Relaxed point defects in Ge5Te4Se (Imm2)

Each is one defect in a periodic cell, named by the atoms that it adds and removes. Nearby atoms may have rearranged, and its site needn't be the most stable one. Unless it was free, the lattice is the bulk crystal's, which may come from another functional.

One Se vacancy (Ge30Se5Te24, charge +2), relaxed in r2SCAN+rVV10:
59
Lattice="4.0964 0 -8.6914 -8.1929 0 -8.6914 -2.0482 14.7263 2.1728" pbc="T T T"
Te -6.144 11.794 -14.742
Ge -4.055 0.042 -12.995
Ge -0.064 0.029 -12.998
Ge -4.053 5.949 -12.873
Ge -4.069 11.924 -12.797
Te -4.112 2.923 -12.637
Te -4.098 8.849 -12.599
Se -4.135 14.675 -12.46
Ge -6.097 2.915 -10.706
Ge -2.028 2.973 -10.678
Ge -6.076 8.907 -10.698
Ge -2.016 8.912 -10.675
Te -6.147 5.708 -10.473
Te -2.059 5.825 -10.45
Te -6.144 11.73 -10.425
Te -2.057 11.777 -10.395
Ge 0.016 0.035 -8.613
Ge -8.195 5.817 -8.551
Ge -4.051 5.931 -8.511
Ge 0.025 5.94 -8.523
Ge -8.171 11.699 -8.483
Ge 0.012 11.915 -8.453
Ge -3.747 0.032 -8.384
Ge 3.718 0.003 -8.379
Ge -4.075 11.914 -8.443
Te -4.114 2.881 -8.268
Te -0.022 2.92 -8.265
Te -4.108 8.821 -8.251
Te -8.237 2.904 -8.237
Te -8.215 8.901 -8.231
Te -0.012 8.85 -8.247
Se -4.067 14.66 -8.086
Se -0.04 14.672 -8.096
Ge -6.125 2.938 -6.334
Ge -2.025 3.002 -6.322
Ge 2.056 2.999 -6.321
Ge -6.089 8.887 -6.32
Ge -2.019 8.909 -6.335
Ge 2.045 8.897 -6.31
Te -6.153 5.827 -6.113
Te -2.063 5.835 -6.107
Te 2.044 5.868 -6.108
Te -6.166 11.777 -6.073
Te -2.058 11.763 -6.057
Ge -0.052 0.062 -4.571
Ge -4.08 5.906 -4.184
Ge 0.028 5.936 -4.177
Ge -4.078 11.837 -4.111
Ge 0.025 11.863 -4.12
Te -0.054 2.861 -3.951
Se -4.217 14.65 -3.971
Se 0.072 14.672 -3.987
Te -4.128 2.897 -3.921
Te -4.111 8.822 -3.903
Te -0.008 8.823 -3.897
Ge -2.063 2.919 -1.987
Ge -2.036 8.9 -1.99
Te -2.068 5.807 -1.762
Te -2.078 11.79 -1.743

One Se vacancy (Ge30Se5Te24, charge -2), relaxed in r2SCAN+rVV10:
59
Lattice="4.0964 0 -8.6914 -8.1929 0 -8.6914 -2.0482 14.7263 2.1728" pbc="T T T"
Ge -4.053 5.897 -12.785
Ge -4.068 12.032 -12.814
Se -4.298 14.665 -12.757
Ge 0.188 0.009 -12.619
Te -4.104 2.865 -12.596
Te -4.086 8.809 -12.568
Ge -6.177 14.713 -10.822
Ge -2.03 2.821 -10.65
Ge -6.075 2.66 -10.647
Ge -6.056 8.829 -10.597
Ge -2.019 8.852 -10.614
Te -2.056 11.739 -10.459
Te -6.116 5.811 -10.372
Te -2.041 5.77 -10.405
Te -6.137 11.768 -10.39
Ge -7.949 0.056 -8.517
Ge 0.045 5.885 -8.458
Ge 0.028 11.945 -8.462
Ge -4.027 12.013 -8.498
Ge -8.409 14.706 -8.489
Ge -4.04 5.725 -8.448
Ge -8.082 5.995 -8.424
Ge -8.074 12.133 -8.418
Se -3.962 14.67 -8.368
Se -0.135 14.644 -8.318
Te -4.083 2.704 -8.228
Te -8.177 2.895 -8.227
Te -0.013 2.87 -8.241
Te -8.174 8.849 -8.21
Te -4.094 8.82 -8.216
Te 0.003 8.812 -8.208
Ge -2.096 14.713 -6.631
Ge -6.048 2.93 -6.269
Ge -2.013 2.887 -6.299
Ge 2.103 2.904 -6.322
Ge -2.012 8.908 -6.306
Ge 2.116 8.914 -6.292
Ge -6.078 9.131 -6.251
Te 2.047 5.793 -6.052
Te -2.048 11.777 -6.052
Te 2.018 11.76 -6.084
Te -6.135 5.819 -6.026
Te -2.039 5.799 -6.044
Te -6.134 12.009 -6.039
Ge 0.267 0.097 -4.204
Ge 0.054 5.917 -4.123
Ge -4.036 5.962 -4.086
Ge 0.045 11.927 -4.119
Ge -4.014 12.05 -4.029
Te -4.089 2.886 -3.878
Te 0.019 2.883 -3.878
Te -4.098 8.839 -3.861
Te 0.015 8.826 -3.859
Se -0.001 14.668 -3.829
Se -3.865 14.655 -3.548
Ge -1.978 2.933 -1.91
Ge -1.975 8.931 -1.919
Te -2.022 5.803 -1.681
Te -2.007 11.769 -1.674

One Se vacancy (Ge30Se5Te24, charge +1, atomic moments summing to 0.5 μB), loosely relaxed in r2SCAN+rVV10:
59
Lattice="4.0964 0 -8.6914 -8.1929 0 -8.6914 -2.0482 14.7263 2.1728" pbc="T T T"
Te -6.135 11.788 -14.76
Ge -4.093 -0.001 -13.003
Ge -0.053 0.02 -13.021
Ge -4.074 5.923 -12.855
Ge -4.077 11.936 -12.799
Te -4.119 2.901 -12.63
Te -4.109 8.836 -12.605
Se -4.125 14.673 -12.474
Ge -6.099 2.9 -10.7
Ge -2.024 2.959 -10.669
Ge -6.093 8.896 -10.706
Ge -2.019 8.907 -10.679
Te -6.157 5.72 -10.477
Te -2.066 5.82 -10.442
Te -6.151 11.736 -10.444
Te -2.057 11.78 -10.398
Ge 0.037 0.03 -8.598
Ge 3.841 0.021 -8.451
Ge -8.194 5.871 -8.509
Ge -4.064 5.919 -8.503
Ge 0.023 5.941 -8.518
Ge -8.183 11.871 -8.47
Ge 0.019 11.939 -8.453
Ge -3.762 0.005 -8.364
Ge -4.081 11.927 -8.444
Te -4.123 2.871 -8.263
Te -0.026 2.918 -8.26
Te -4.121 8.816 -8.255
Te -0.019 8.849 -8.251
Te -8.245 2.918 -8.23
Te -8.231 8.938 -8.245
Se -4.066 14.657 -8.069
Se -0.021 14.678 -8.098
Ge -6.127 2.93 -6.33
Ge -2.019 2.982 -6.318
Ge 2.064 2.971 -6.315
Ge -6.113 8.883 -6.334
Ge -2.025 8.9 -6.342
Ge 2.057 8.893 -6.317
Te -6.166 5.827 -6.111
Te -2.072 5.821 -6.105
Te 2.041 5.857 -6.106
Te -6.177 11.78 -6.093
Te -2.061 11.759 -6.068
Ge 0.004 0.014 -4.516
Ge -4.083 5.905 -4.172
Ge 0.026 5.903 -4.156
Ge -4.08 11.861 -4.12
Ge 0.038 11.873 -4.122
Se -4.203 14.648 -3.96
Se 0.069 14.659 -4.006
Te -4.13 2.895 -3.914
Te -0.049 2.863 -3.938
Te -4.118 8.825 -3.909
Te -0.018 8.815 -3.906
Ge -2.045 2.921 -1.985
Ge -2.03 8.901 -1.992
Te -2.068 5.821 -1.757
Te -2.081 11.804 -1.762

One Se vacancy (Ge30Se5Te24, charge -3, atomic moments summing to 0.6 μB), loosely relaxed in r2SCAN+rVV10:
59
Lattice="4.0964 0 -8.6914 -8.1929 0 -8.6914 -2.0482 14.7263 2.1728" pbc="T T T"
Ge 0.201 0.022 -12.779
Ge -4.053 5.883 -12.776
Ge -4.079 12.041 -12.821
Se -4.257 14.674 -12.678
Te -4.09 2.862 -12.579
Te -4.097 8.811 -12.567
Ge -6.146 14.697 -10.798
Ge -6.019 2.58 -10.592
Ge -2.017 2.793 -10.647
Ge -6.062 8.806 -10.59
Ge -2.028 8.87 -10.618
Te -2.074 11.759 -10.467
Te -6.122 5.824 -10.371
Te -2.037 5.772 -10.396
Te -6.139 11.775 -10.391
Ge -7.942 0.052 -8.594
Ge -4.04 12.039 -8.491
Ge 0.018 11.98 -8.489
Ge -4.03 5.708 -8.433
Ge 0.039 5.882 -8.446
Ge -8.086 5.991 -8.425
Ge -8.088 12.161 -8.423
Ge -8.317 14.718 -8.392
Se -0.11 14.655 -8.375
Se -3.971 14.684 -8.322
Te -4.092 2.742 -8.236
Te -8.188 2.903 -8.238
Te -0.005 2.863 -8.226
Te -4.095 8.838 -8.215
Te -0.004 8.812 -8.208
Te -8.187 8.86 -8.209
Ge -2.071 14.716 -6.666
Ge -1.993 2.771 -6.277
Ge -6.055 2.915 -6.274
Ge 2.112 2.879 -6.314
Ge -2.015 8.889 -6.297
Ge 2.107 8.929 -6.297
Ge -6.086 9.118 -6.253
Te 2.004 11.78 -6.095
Te -6.166 11.969 -6.069
Te -6.143 5.816 -6.023
Te -2.036 5.793 -6.036
Te 2.054 5.782 -6.041
Te -2.052 11.79 -6.05
Ge 0.305 0.025 -4.058
Ge 0.069 5.884 -4.094
Ge -4.03 5.968 -4.095
Ge 0.04 11.959 -4.109
Ge -4.057 12.096 -4.073
Te -4.093 2.898 -3.891
Te 0.019 2.883 -3.871
Te 0.009 8.832 -3.855
Te -4.106 8.857 -3.866
Se 0.029 14.664 -3.758
Se -3.997 14.697 -3.669
Ge -1.963 2.929 -1.935
Ge -1.975 8.937 -1.928
Te -2.028 5.818 -1.683
Te -2.043 11.797 -1.716

One Te vacancy (Ge30Se6Te23, charge +2), relaxed in r2SCAN+rVV10:
59
Lattice="4.0964 0 -8.6914 -8.1929 0 -8.6914 -2.0482 14.7263 2.1728" pbc="T T T"
Ge -4.078 0.009 -13.009
Ge -4.096 5.945 -12.808
Ge -4.072 11.981 -12.807
Te -4.114 8.84 -12.608
Te -4.175 2.893 -12.467
Se -4.101 14.677 -12.518
Ge -6.109 8.926 -10.693
Ge -2.027 8.894 -10.699
Ge -6.208 2.975 -10.573
Ge -2.048 2.951 -10.56
Te -6.171 5.823 -10.446
Te -2.062 5.798 -10.41
Te -2.064 11.749 -10.421
Te -6.147 11.781 -10.422
Ge -8.156 5.878 -8.497
Ge -0.002 5.923 -8.48
Ge -4.081 5.95 -8.481
Ge 0 11.917 -8.474
Ge -8.135 11.955 -8.49
Ge -4.073 11.958 -8.458
Te 0.058 2.88 -8.28
Te -8.203 8.641 -8.283
Te -4.112 8.819 -8.258
Te -0.018 8.81 -8.263
Se -0.017 14.596 -8.26
Te -4.175 2.867 -8.232
Se -8.184 14.55 -8.249
Se -4.101 14.642 -8.183
Ge -6.119 14.699 -6.514
Ge -2.014 14.711 -6.54
Ge 2.042 8.832 -6.37
Ge -2.043 2.976 -6.321
Ge -6.097 8.894 -6.335
Ge -2.023 8.923 -6.348
Ge 1.991 2.913 -6.186
Ge -6.018 2.976 -6.132
Te -6.159 5.77 -6.063
Te -2.07 5.819 -6.094
Te -6.165 11.734 -6.079
Te -2.061 11.767 -6.073
Te 2.022 11.908 -6.055
Te 2.021 5.823 -6.041
Ge 0.014 -0.001 -4.376
Te 0.031 2.894 -4.069
Ge -4.066 5.965 -4.126
Ge 0.012 5.97 -4.137
Ge -4.082 11.96 -4.124
Ge -0.005 11.961 -4.107
Te -4.136 2.865 -3.934
Te -4.113 8.813 -3.921
Te -0.003 8.855 -3.93
Se -4.109 14.631 -3.881
Se 0.001 14.681 -3.838
Ge -6.099 14.682 -2.179
Ge -2.083 3.02 -2.015
Ge -2.012 8.933 -2.004
Te -2.092 5.789 -1.771
Te -2.056 11.755 -1.728
Ge -2.037 14.704 2.081

One Te vacancy (Ge30Se6Te23, charge -2), relaxed in r2SCAN+rVV10:
59
Lattice="4.0964 0 -8.6914 -8.1929 0 -8.6914 -2.0482 14.7263 2.1728" pbc="T T T"
Ge 0.026 0.003 -12.982
Ge -4.091 12.046 -12.861
Ge -4.196 0.004 -12.818
Ge -4.091 5.894 -12.823
Te -4.144 2.868 -12.601
Te -4.131 8.824 -12.557
Se -4.071 14.711 -12.516
Ge -2.06 2.884 -10.736
Ge -2.013 8.881 -10.656
Ge -6.163 8.789 -10.611
Ge -6.24 2.657 -10.531
Te -6.173 5.749 -10.387
Te -2.039 5.785 -10.407
Te -6.162 11.716 -10.439
Te -2.077 11.771 -10.446
Ge -8.181 5.178 -8.538
Ge -4.106 5.833 -8.479
Ge 0.059 5.887 -8.486
Ge -8.137 11.83 -8.473
Ge -4.089 11.915 -8.515
Ge 0.015 12.045 -8.472
Ge -8.221 2.633 -8.374
Se -7.997 14.671 -8.37
Te 0.006 2.857 -8.254
Se -4.105 14.635 -8.337
Se -0.175 14.673 -8.321
Te -4.128 2.846 -8.233
Te -8.209 8.831 -8.216
Te -4.111 8.791 -8.207
Te -0.01 8.825 -8.206
Ge -2.044 14.719 -6.662
Ge -6.366 2.645 -6.55
Ge -6.132 14.689 -6.633
Ge 2.232 2.797 -6.53
Ge -2.026 2.825 -6.324
Ge -6.139 8.787 -6.306
Ge -2.024 8.88 -6.313
Ge 2.087 9.034 -6.271
Te -6.176 5.769 -6.066
Te -2.048 5.764 -6.073
Te 2.083 5.804 -6.098
Te -6.159 11.755 -6.075
Te -2.07 11.754 -6.061
Te 2.011 11.918 -6.081
Ge -4.106 5.818 -4.177
Ge 0.052 5.832 -4.186
Ge -4.079 11.919 -4.134
Ge 0.038 11.983 -4.132
Te 0.019 2.843 -3.922
Te -4.114 2.873 -3.923
Te -4.11 8.802 -3.869
Te -0.018 8.787 -3.865
Se -4.064 14.652 -3.799
Se -0.045 14.677 -3.781
Ge -2.025 14.688 -2.114
Ge -1.937 2.787 -1.952
Ge -2.003 8.808 -1.936
Te -2.004 5.745 -1.705
Te -2.066 11.735 -1.702

One Te vacancy (Ge30Se6Te23, charge +1, atomic moments summing to 0.5 μB), loosely relaxed in r2SCAN+rVV10:
59
Lattice="4.0964 0 -8.6914 -8.1929 0 -8.6914 -2.0482 14.7263 2.1728" pbc="T T T"
Ge -4.078 0.024 -13.038
Ge -4.086 5.93 -12.81
Ge -4.08 11.962 -12.823
Te -4.115 8.84 -12.598
Se -4.119 14.687 -12.558
Te -4.144 2.883 -12.486
Ge -6.122 8.906 -10.673
Ge -2.021 8.908 -10.68
Ge -6.277 2.904 -10.57
Ge -2.056 2.948 -10.549
Te -6.2 5.801 -10.437
Te -2.059 5.798 -10.397
Te -6.154 11.767 -10.429
Te -2.066 11.763 -10.43
Ge 0.032 0.008 -8.739
Ge -8.162 5.897 -8.479
Ge -4.097 5.924 -8.488
Ge 0.022 5.916 -8.478
Ge -4.075 11.945 -8.468
Ge 0.014 11.91 -8.487
Ge -8.153 11.956 -8.511
Te -4.206 2.866 -8.268
Te 0.074 2.88 -8.283
Te -8.197 8.699 -8.261
Te -0.011 8.828 -8.254
Se -8.202 14.604 -8.297
Se -0.02 14.634 -8.295
Te -4.111 8.811 -8.25
Se -4.099 14.639 -8.205
Ge -6.135 14.724 -6.554
Ge -2.099 2.955 -6.3
Ge -6.099 8.887 -6.318
Ge -2.028 8.922 -6.335
Ge 2.05 8.926 -6.325
Ge 2.001 2.957 -6.202
Te -2.082 5.806 -6.094
Te -6.174 11.738 -6.09
Te -2.064 11.768 -6.08
Te 2.017 11.925 -6.076
Ge -6.053 2.919 -6.041
Te -6.155 5.768 -6.041
Te 2.018 5.836 -6.027
Ge -4.062 -0.001 -4.397
Ge 0.026 0.003 -4.413
Te 0.018 2.876 -4.103
Ge -4.062 5.918 -4.116
Ge 0 5.943 -4.135
Ge -4.093 11.928 -4.14
Ge 0.01 11.959 -4.12
Te -4.123 2.872 -3.947
Te -4.107 8.808 -3.902
Te -0.004 8.836 -3.915
Se -4.112 14.63 -3.913
Se 0.014 14.671 -3.87
Ge -2.011 8.898 -1.977
Ge -1.855 2.912 -1.78
Te -2.049 5.767 -1.712
Te -2.063 11.748 -1.74
Ge -0.011 0.135 -0.156

One Te vacancy (Ge30Se6Te23, charge -3, atomic moments summing to 0.6 μB), relaxed in r2SCAN+rVV10:
59
Lattice="4.0964 0 -8.6914 -8.1929 0 -8.6914 -2.0482 14.7263 2.1728" pbc="T T T"
Ge 0.015 0.01 -12.984
Ge -4.197 0.009 -12.825
Ge -4.094 5.89 -12.827
Ge -4.088 12.064 -12.848
Te -4.161 2.874 -12.618
Te -4.13 8.823 -12.566
Se -4.071 14.7 -12.511
Ge -2.066 2.882 -10.747
Ge -2.012 8.88 -10.659
Ge -6.15 8.773 -10.616
Ge -6.263 2.664 -10.522
Te -6.164 5.749 -10.404
Te -2.051 5.786 -10.426
Te -6.159 11.714 -10.443
Te -2.072 11.772 -10.447
Ge 0.002 -0.001 -8.84
Ge -8.156 5.25 -8.485
Ge -4.102 5.816 -8.488
Ge 0.057 5.871 -8.495
Ge -8.139 11.821 -8.473
Ge -4.09 11.915 -8.512
Ge 0.021 12.042 -8.463
Ge -8.217 2.699 -8.386
Se -8.008 14.668 -8.37
Te -0.019 2.854 -8.264
Se -4.106 14.642 -8.349
Se -0.165 14.668 -8.309
Te -4.133 2.853 -8.248
Te -8.21 8.835 -8.225
Te -4.109 8.795 -8.217
Te -0.013 8.822 -8.217
Ge -6.138 14.702 -6.646
Ge -6.392 2.681 -6.547
Ge 2.251 2.816 -6.544
Ge -2.04 2.816 -6.323
Ge -6.136 8.774 -6.308
Ge -2.021 8.869 -6.313
Ge 2.087 9.012 -6.271
Te -6.177 5.775 -6.082
Te -2.053 5.757 -6.071
Te 2.052 5.805 -6.095
Te -6.153 11.762 -6.076
Te -2.067 11.753 -6.064
Te 2.013 11.916 -6.078
Ge -4.096 5.79 -4.165
Ge 0.052 5.817 -4.167
Ge -4.078 11.911 -4.128
Ge 0.04 11.975 -4.127
Te 0.009 2.839 -3.914
Te -4.097 2.872 -3.898
Te -4.107 8.802 -3.872
Te -0.014 8.784 -3.872
Se -4.061 14.647 -3.794
Se -0.042 14.666 -3.783
Ge -2.02 14.685 -2.116
Ge -1.878 2.765 -1.878
Ge -1.997 8.783 -1.933
Te -2.019 5.749 -1.708
Te -2.065 11.734 -1.704

One Ge vacancy (Ge29Se6Te24, charge -2), loosely relaxed in r2SCAN+rVV10:
59
Lattice="4.0964 0 -8.6914 -8.1929 0 -8.6914 -2.0482 14.7263 2.1728" pbc="T T T"
Ge -4.14 0.014 -12.865
Ge 0.041 0.001 -12.936
Ge -4.079 5.963 -12.834
Ge -4.094 12.086 -12.813
Te -4.14 2.884 -12.615
Te -4.127 8.839 -12.585
Se -4.089 14.685 -12.466
Ge -6.141 2.842 -10.668
Ge -2.028 2.933 -10.7
Ge -2.011 8.916 -10.66
Ge -6.144 8.87 -10.641
Te -6.16 5.772 -10.428
Te -2.067 5.812 -10.425
Te -6.159 11.743 -10.447
Te -2.069 11.778 -10.441
Ge -4.104 -0.001 -8.822
Ge -0.005 0.012 -8.823
Ge -8.153 5.744 -8.459
Ge -4.086 5.892 -8.484
Ge 0.041 5.936 -8.478
Ge -8.136 12.035 -8.479
Ge -4.088 11.954 -8.499
Ge 0.012 12.074 -8.446
Te -8.232 2.744 -8.272
Te -4.129 2.868 -8.258
Te -0.038 2.881 -8.264
Se -4.122 14.649 -8.34
Se -8.034 14.665 -8.342
Se -0.183 14.684 -8.311
Te -8.212 8.815 -8.237
Te -4.117 8.813 -8.232
Te -0.021 8.846 -8.228
Ge -6.164 2.808 -6.352
Ge -2.033 2.883 -6.34
Ge 2.087 2.92 -6.341
Ge -6.139 8.897 -6.323
Ge -2.025 8.919 -6.321
Ge 2.08 9.086 -6.276
Te -6.169 5.789 -6.08
Te -2.068 5.791 -6.075
Te 2.013 5.812 -6.067
Te -6.148 11.786 -6.065
Te -2.07 11.78 -6.067
Te 2.013 11.942 -6.08
Ge -4.073 5.905 -4.141
Ge 0.02 5.904 -4.133
Ge -4.075 11.986 -4.11
Ge 0.03 12.012 -4.121
Te -4.121 2.888 -3.914
Te -0.029 2.865 -3.899
Te -4.108 8.824 -3.879
Te -0.021 8.819 -3.889
Se -4.057 14.658 -3.777
Se -0.037 14.672 -3.78
Ge -2.009 14.718 -2.109
Ge -2.007 2.832 -1.954
Ge -2.004 8.887 -1.942
Te -2.06 5.783 -1.721
Te -2.057 11.776 -1.692

One interstitial Se atom (Ge30Se7Te24, charge -2), relaxed in r2SCAN+rVV10:
61
Lattice="4.0964 0 -8.6914 -8.1929 0 -8.6914 -2.0482 14.7263 2.1728" pbc="T T T"
Ge -4.041 5.98 -12.821
Te -4.114 8.84 -12.615
Ge -4.232 12.471 -12.618
Te -4.193 2.862 -12.509
Ge -4.698 0.001 -12.264
Se -4.812 14.703 -11.518
Ge -1.966 2.897 -10.67
Ge -2.013 8.951 -10.716
Ge -6.178 2.994 -10.617
Ge -6.103 8.886 -10.646
Te -2.049 5.774 -10.451
Te -2.057 11.773 -10.511
Te -6.179 5.795 -10.42
Te -6.173 11.689 -10.322
Ge -4.074 0.099 -9.46
Ge -4.078 5.876 -8.495
Ge 0.023 5.899 -8.489
Te -4.05 2.92 -8.435
Ge -8.178 5.856 -8.439
Ge -0.081 11.948 -8.402
Te 0.026 2.859 -8.253
Te -4.071 8.789 -8.281
Te 0.001 8.795 -8.262
Ge -4.047 11.899 -8.269
Ge -8.36 11.992 -8.255
Te -8.253 2.792 -8.244
Te -8.21 8.76 -8.248
Se -0.131 14.618 -8.208
Se -8.795 14.605 -8.053
Se -3.631 14.566 -8.107
Ge -6.018 2.35 -6.441
Ge -2.016 2.885 -6.379
Ge 1.667 14.688 -6.406
Ge 2.103 2.952 -6.267
Ge -6.087 8.849 -6.346
Ge -2.008 8.867 -6.33
Ge 2.083 8.93 -6.32
Ge -1.924 14.684 -6.319
Te -6.087 11.746 -6.201
Te -6.169 5.726 -6.106
Te -2.06 5.758 -6.106
Te 2.041 5.782 -6.068
Te -1.984 11.701 -6.04
Te 1.994 11.754 -6.027
Se -7.064 14.699 -4.908
Ge -4.105 5.862 -4.173
Ge -0.004 5.874 -4.135
Ge -4.106 11.956 -4.071
Te -4.125 2.837 -4.009
Te -0.055 2.848 -3.924
Te -4.095 8.762 -3.935
Te -0.002 8.775 -3.894
Ge -0.009 11.934 -3.858
Se -3.832 14.583 -3.898
Se -0.073 14.604 -3.485
Ge -6.155 14.72 -2.455
Ge -2.069 2.884 -2.02
Ge -2.027 8.856 -1.986
Ge -2.159 14.664 -2.021
Te -2.063 5.76 -1.745
Te -2.095 11.706 -1.726

One interstitial Te atom (Ge30Se6Te25, charge -2), loosely relaxed in r2SCAN+rVV10:
61
Lattice="4.0964 0 -8.6914 -8.1929 0 -8.6914 -2.0482 14.7263 2.1728" pbc="T T T"
Te -6.137 11.65 -14.663
Ge -4.105 5.925 -12.873
Te -4.113 2.842 -12.738
Te -4.136 8.767 -12.588
Ge -3.809 12.011 -12.353
Se -3.535 14.435 -11.697
Ge -6.182 14.681 -10.883
Ge -6.097 2.89 -10.834
Ge -2.046 2.813 -10.731
Ge -6.147 8.842 -10.658
Ge -2.009 8.826 -10.617
Te -2.126 5.713 -10.488
Te -6.208 5.792 -10.537
Te -6.135 11.705 -10.425
Te -1.956 11.639 -10.261
Se -7.679 14.62 -8.691
Ge -4.157 5.87 -8.514
Ge -0.042 5.873 -8.499
Ge -8.202 6.002 -8.549
Te -4.199 2.864 -8.395
Te -8.395 3.197 -8.356
Ge -8.095 11.958 -8.398
Te -0.087 2.803 -8.332
Te -4.144 8.776 -8.269
Te -8.235 8.925 -8.25
Ge -4.077 11.967 -8.276
Te -0.053 8.728 -8.243
Se -4.01 14.591 -8.098
Ge 0.117 11.896 -8.02
Te -7.073 0.082 -7.67
Se -0.201 14.42 -7.685
Ge -6.317 2.559 -6.638
Ge -6.299 14.689 -6.527
Ge -2.104 2.905 -6.405
Ge 1.996 2.895 -6.351
Ge -6.132 8.831 -6.304
Ge -2.068 8.83 -6.329
Ge 2.054 8.912 -6.255
Te -6.228 5.821 -6.18
Te -2.145 5.757 -6.155
Ge -2.266 14.629 -6.205
Te 1.948 5.742 -6.126
Te -2.101 11.668 -6.007
Te -6.151 11.78 -6.021
Ge 0.017 0.002 -4.328
Ge -4.174 5.879 -4.203
Ge -0.038 5.895 -4.188
Te -0.101 2.941 -4.076
Te -4.131 2.826 -3.953
Ge -4.115 11.93 -3.965
Ge 0.012 11.928 -3.978
Te -4.138 8.783 -3.906
Te -0.051 8.808 -3.915
Se -4.012 14.601 -3.819
Se -0.144 14.63 -3.818
Ge -2.078 3.05 -2.089
Ge -2.035 8.95 -1.966
Te -2.143 5.869 -1.819
Ge -5.561 14.691 -1.687
Te -2.07 11.818 -1.622
Ge 0.046 0.845 -1.273

One interstitial Ge atom (Ge31Se6Te24, charge +2), loosely relaxed in r2SCAN+rVV10:
61
Lattice="4.0964 0 -8.6914 -8.1929 0 -8.6914 -2.0482 14.7263 2.1728" pbc="T T T"
Se -2.088 0.156 -14.358
Ge -4.074 5.812 -12.887
Ge -4.227 0.013 -12.844
Te -4.129 2.901 -12.584
Te -4.126 8.768 -12.608
Ge -4.013 11.567 -12.611
Se -6.465 0.042 -10.778
Ge -6.149 2.925 -10.68
Ge -2.022 2.94 -10.676
Ge -6.138 8.842 -10.664
Ge -1.987 8.847 -10.67
Te -6.158 5.847 -10.454
Te -2.06 5.804 -10.443
Te -2.098 11.746 -10.446
Te -6.141 11.764 -10.422
Ge 0.084 0.018 -8.605
Ge -8.171 5.914 -8.558
Ge -4.052 5.942 -8.516
Ge 0.024 5.904 -8.518
Ge -8.223 11.83 -8.542
Ge -3.69 0.096 -8.434
Ge -4.074 11.923 -8.423
Ge 0.044 11.9 -8.434
Te -8.24 2.905 -8.288
Te -4.145 2.858 -8.276
Te -0.02 2.893 -8.26
Te -8.209 8.841 -8.259
Te -4.107 8.804 -8.255
Te -0.033 8.813 -8.277
Se -0.114 14.646 -8.276
Se -3.974 14.657 -8.094
Ge -6.145 2.909 -6.33
Ge 2.041 2.92 -6.332
Ge -2.005 2.972 -6.319
Ge -6.108 8.775 -6.34
Ge 2.057 8.827 -6.343
Ge -2.015 8.883 -6.337
Te -6.159 5.807 -6.093
Te -2.061 5.821 -6.103
Te 2.032 5.788 -6.101
Te -6.111 11.645 -6.067
Te 1.924 11.696 -6.133
Te -2.046 11.751 -6.063
Ge -8.184 13.696 -5.734
Ge -3.959 0.048 -4.296
Ge 0.175 0.05 -4.247
Ge -4.068 5.927 -4.173
Ge 0.038 5.938 -4.163
Ge -4.066 11.915 -4.121
Ge -0.004 11.927 -4.086
Se -4.279 14.639 -4.083
Te -0.054 2.917 -3.964
Te -4.139 2.9 -3.923
Te -4.106 8.81 -3.911
Te -0.011 8.838 -3.91
Se 0.054 14.672 -3.796
Ge -2.049 2.98 -2.016
Ge -2.021 8.88 -2.002
Te -2.071 5.824 -1.769
Te -2.098 11.757 -1.766
Ge -0.117 0.18 -0.276

One interstitial Ge atom (Ge31Se6Te24, charge +1, atomic moments summing to 0.6 μB), loosely relaxed in r2SCAN+rVV10:
61
Lattice="4.0964 0 -8.6914 -8.1929 0 -8.6914 -2.0482 14.7263 2.1728" pbc="T T T"
Se -2.13 0.424 -14.054
Ge -4.084 5.889 -12.872
Ge -3.984 11.707 -12.926
Ge -4.305 0.061 -12.701
Te -4.156 8.717 -12.68
Te -4.149 2.906 -12.514
Ge -2.039 8.874 -10.755
Ge -6.13 8.892 -10.726
Ge -2.013 2.94 -10.64
Ge -6.135 2.959 -10.622
Te -2.13 11.761 -10.577
Te -6.132 11.772 -10.506
Te -6.151 5.818 -10.44
Te -2.064 5.796 -10.443
Ge -8.212 11.863 -8.579
Ge -8.153 5.908 -8.511
Ge -4.055 5.929 -8.503
Ge 0.016 5.891 -8.517
Ge -4.057 11.938 -8.512
Ge -0.007 11.91 -8.538
Se -8.519 14.642 -8.531
Ge -3.761 0.002 -8.4
Te -8.224 8.798 -8.302
Te -4.111 8.774 -8.306
Te -0.054 8.78 -8.333
Se -0.161 14.587 -8.282
Te -4.12 2.787 -8.234
Te -8.19 2.859 -8.216
Te 0.007 2.859 -8.239
Se -3.98 14.648 -8.12
Ge -1.981 14.705 -6.483
Ge -6.107 8.809 -6.397
Ge -2.017 8.88 -6.385
Ge 2.031 8.854 -6.411
Ge -1.976 2.938 -6.301
Ge 2.069 2.92 -6.308
Ge -6.099 2.979 -6.263
Te -6.121 11.63 -6.243
Te 1.944 11.675 -6.224
Te -2.053 5.785 -6.097
Te 2.035 5.773 -6.097
Te -6.152 5.858 -6.08
Te -2.048 11.731 -6.123
Ge -8.216 14.01 -5.277
Ge -3.886 0.036 -4.215
Ge 0.185 0.023 -4.165
Ge -4.064 5.923 -4.16
Ge 0.038 5.93 -4.158
Ge -4.108 11.884 -4.206
Ge 0.027 11.928 -4.146
Se -4.322 14.591 -4.117
Te -4.126 8.8 -3.955
Te -4.091 2.902 -3.869
Te -0.025 2.886 -3.916
Te -0.027 8.822 -3.949
Se 0.064 14.661 -3.723
Ge -2.003 2.95 -1.959
Ge -2.03 8.877 -2.036
Te -2.115 11.73 -1.844
Te -2.054 5.792 -1.748
Ge -0.019 0.09 -0.159
